Relaxed structures: Fm-3m Li2Te(110) on I4/mmm Ca4Bi2O(001)

3 cells of Li2Te(110) on 4 of Ca4Bi2O(001), with [001] along [1-10]; the film is strained by +3.0% and −2.9% in the plane and −0.2% along its normal. The learned potential PET-MAD placed the film on the substrate, for up to three pairs of terminations. DFT then relaxed up to 6 Å on each side of the interface, with the rest of the substrate held and the rest of the film rigid, and the same atoms of each slab alone.

The interface (24 Bi, 48 Ca, 48 Li, 12 O and 24 Te atoms), relaxed in r2SCAN+rVV10:
156
Lattice="4.7218 4.7218 0 -9.4436 9.4436 0 0 0 53.76" pbc="T T F"
Ca -0.003 4.722 6.721
Ca 4.719 4.722 6.721
Ca -4.724 9.444 6.721
Ca -0.003 9.444 6.721
Bi 2.355 2.361 6.864
Bi -2.367 7.083 6.864
Bi 2.355 7.083 6.864
Bi -2.367 11.805 6.864
Ca -0.001 2.36 9.247
Ca -2.363 4.721 9.246
O -0.001 4.72 9.182
Ca 2.358 4.721 9.246
O 4.721 4.72 9.182
Ca -4.722 7.082 9.247
Ca -0.001 7.082 9.247
Ca -7.085 9.443 9.246
O -4.723 9.442 9.182
Ca -2.363 9.443 9.246
O -0.001 9.442 9.182
Ca -4.722 11.803 9.247
Bi -2.361 2.361 11.565
Bi 2.361 2.361 11.565
Bi -7.083 7.083 11.565
Bi -2.361 7.083 11.565
Ca 0 0 11.936
Ca -4.722 4.722 11.936
Ca 0 4.722 11.936
Ca -4.722 9.444 11.936
Ca -2.361 2.361 14.794
Ca 2.361 2.361 14.794
Ca -7.083 7.083 14.794
Ca -2.361 7.083 14.794
Bi 0 0 15.166
Bi -4.722 4.722 15.166
Bi 0 4.722 15.166
Bi -4.722 9.444 15.166
O -2.361 2.361 17.482
Ca 0 2.361 17.482
O 2.361 2.361 17.482
Ca -2.361 4.722 17.482
Ca 2.361 4.722 17.482
O -7.083 7.083 17.482
Ca -4.722 7.083 17.482
O -2.361 7.083 17.482
Ca 0 7.083 17.482
Ca -7.083 9.444 17.482
Ca -2.361 9.444 17.482
Ca -4.722 11.805 17.482
Bi 0 0 19.798
Bi -4.722 4.722 19.798
Bi 0 4.722 19.798
Bi -4.722 9.444 19.798
Ca -2.361 2.361 20.169
Ca 2.361 2.361 20.169
Ca -7.083 7.083 20.169
Ca -2.361 7.083 20.169
Ca 0 0 23.027
Ca -4.722 4.722 23.027
Ca 0 4.722 23.027
Ca -4.722 9.444 23.027
Bi -2.361 2.361 23.399
Bi 2.361 2.361 23.399
Bi -7.083 7.083 23.399
Bi -2.361 7.083 23.399
O -4.709 4.736 25.412
O 0.015 0.02 25.745
Ca -0.001 2.36 25.715
Ca -2.402 4.731 25.703
Ca 2.365 4.719 25.718
Ca -4.716 7.045 25.692
Ca 0.005 7.133 25.706
Ca -7.081 9.44 25.716
Ca -2.314 9.451 25.699
Ca -4.72 11.804 25.71
O -0.022 4.711 25.809
O -4.728 9.414 25.778
Bi 2.297 7.053 28.026
Bi -2.265 7.177 28.021
Bi -2.414 11.751 28.026
Bi -7.002 11.848 28.116
Ca -0.09 4.738 28.226
Ca -4.693 9.337 28.225
Ca 0.034 0.062 28.313
Ca -4.522 4.997 29.052
Li 2.785 6.442 30.87
Li -2.351 7.247 30.898
Li -3.096 12.411 30.881
Li -6.083 10.403 31.131
Te -2.084 4.473 31.32
Te -5.098 7.614 31.29
Te 0.681 0.866 31.361
Li 0.491 3.54 31.486
Li -4.045 5.612 32.779
Te 1.734 5.02 33.424
Li 1.489 7.732 33.43
Te -1.273 8.362 33.399
Li -1.886 11.158 33.404
Te -4.595 11.367 33.388
Li 2.079 2.196 33.48
Li -0.916 5.591 33.518
Li -4.045 8.737 33.508
Li 4.417 4.588 33.579
Te 0.969 1.149 35.745
Li 0.583 3.911 35.745
Te -2.179 4.297 35.745
Li 2.929 6.258 35.745
Li -2.565 7.059 35.745
Te -5.327 7.445 35.745
Li -0.219 9.406 35.745
Li -5.713 10.207 35.745
Li -3.366 12.554 35.745
Li 2.142 2.323 38.033
Li 4.518 4.698 38.033
Te 1.756 5.084 38.033
Li -1.006 5.471 38.033
Li 1.37 7.846 38.033
Te -1.392 8.232 38.033
Li -4.153 8.619 38.033
Li -1.778 10.994 38.033
Te -4.54 11.38 38.033
Te 0.969 1.149 40.321
Li 0.583 3.911 40.322
Te -2.179 4.297 40.321
Li 2.929 6.258 40.321
Li -2.565 7.059 40.322
Te -5.327 7.445 40.321
Li -0.219 9.406 40.321
Li -5.713 10.207 40.322
Li -3.366 12.554 40.321
Li 2.142 2.323 42.609
Li 4.518 4.698 42.61
Te 1.756 5.084 42.609
Li -1.006 5.471 42.609
Li 1.37 7.846 42.61
Te -1.392 8.232 42.609
Li -4.153 8.619 42.609
Li -1.778 10.994 42.61
Te -4.54 11.38 42.609
Te 0.97 1.147 44.916
Li 0.602 3.927 44.88
Te -2.178 4.295 44.916
Li 2.907 6.235 44.886
Li -2.545 7.075 44.88
Te -5.326 7.443 44.916
Li -0.241 9.383 44.886
Li -5.693 10.223 44.88
Li -3.389 12.531 44.886
Li 2.29 2.467 46.98
Li 4.37 4.549 46.984
Li -0.858 5.615 46.98
Li 1.222 7.696 46.984
Li -4.005 8.763 46.98
Li -1.925 10.844 46.984
Te 1.756 5.08 47.138
Te -1.391 8.228 47.138
Te -4.539 11.376 47.138

The strained slab of Fm-3m Li2Te(110) alone (48 Li and 24 Te atoms), relaxed in r2SCAN+rVV10:
72
Lattice="4.7218 4.7218 0 -9.4436 9.4436 0 0 0 30.24" pbc="T T F"
Te 0.997 1.163 7.161
Te -2.156 4.317 7.16
Te -5.304 7.467 7.161
Li -1.619 1.7 7.325
Li 0.46 3.781 7.321
Li -4.772 4.851 7.32
Li -2.69 6.933 7.326
Li -7.918 7.994 7.32
Li -5.835 10.081 7.322
Li 2.147 2.325 9.414
Li 4.563 4.733 9.416
Te 1.781 5.104 9.381
Li -0.999 5.471 9.412
Li 1.413 7.885 9.415
Te -1.366 8.253 9.382
Li -4.147 8.622 9.414
Li -1.733 11.031 9.417
Te -4.515 11.4 9.382
Te 0.993 1.17 11.687
Li 0.607 3.932 11.688
Te -2.155 4.318 11.687
Li 2.954 6.279 11.687
Li -2.541 7.08 11.688
Te -5.303 7.466 11.687
Li -0.194 9.427 11.687
Li -5.689 10.228 11.688
Li -3.342 12.575 11.687
Li 2.167 2.344 13.975
Li 4.542 4.719 13.976
Te 1.78 5.105 13.975
Li -0.981 5.492 13.975
Li 1.394 7.867 13.976
Te -1.368 8.253 13.975
Li -4.129 8.64 13.975
Li -1.754 11.015 13.976
Te -4.516 11.401 13.975
Te 0.993 1.17 16.264
Li 0.607 3.932 16.264
Te -2.155 4.318 16.264
Li 2.954 6.279 16.264
Li -2.541 7.08 16.264
Te -5.303 7.466 16.264
Li -0.194 9.427 16.264
Li -5.689 10.228 16.264
Li -3.342 12.575 16.264
Li 2.167 2.344 18.552
Li 4.542 4.719 18.552
Te 1.78 5.105 18.552
Li -0.981 5.492 18.552
Li 1.394 7.867 18.552
Te -1.368 8.253 18.552
Li -4.129 8.64 18.552
Li -1.754 11.015 18.552
Te -4.516 11.401 18.552
Li 0.627 3.948 20.823
Li 2.931 6.256 20.828
Li -2.521 7.096 20.823
Li -0.217 9.404 20.828
Li -5.669 10.244 20.823
Li -3.365 12.552 20.828
Te 0.994 1.168 20.859
Te -2.154 4.316 20.859
Te -5.302 7.464 20.859
Li 2.315 2.488 22.922
Li 4.395 4.57 22.927
Li -0.833 5.636 22.922
Li 1.247 7.717 22.927
Li -3.981 8.784 22.922
Li -1.901 10.865 22.927
Te 1.781 5.101 23.08
Te -1.367 8.249 23.08
Te -4.515 11.397 23.08
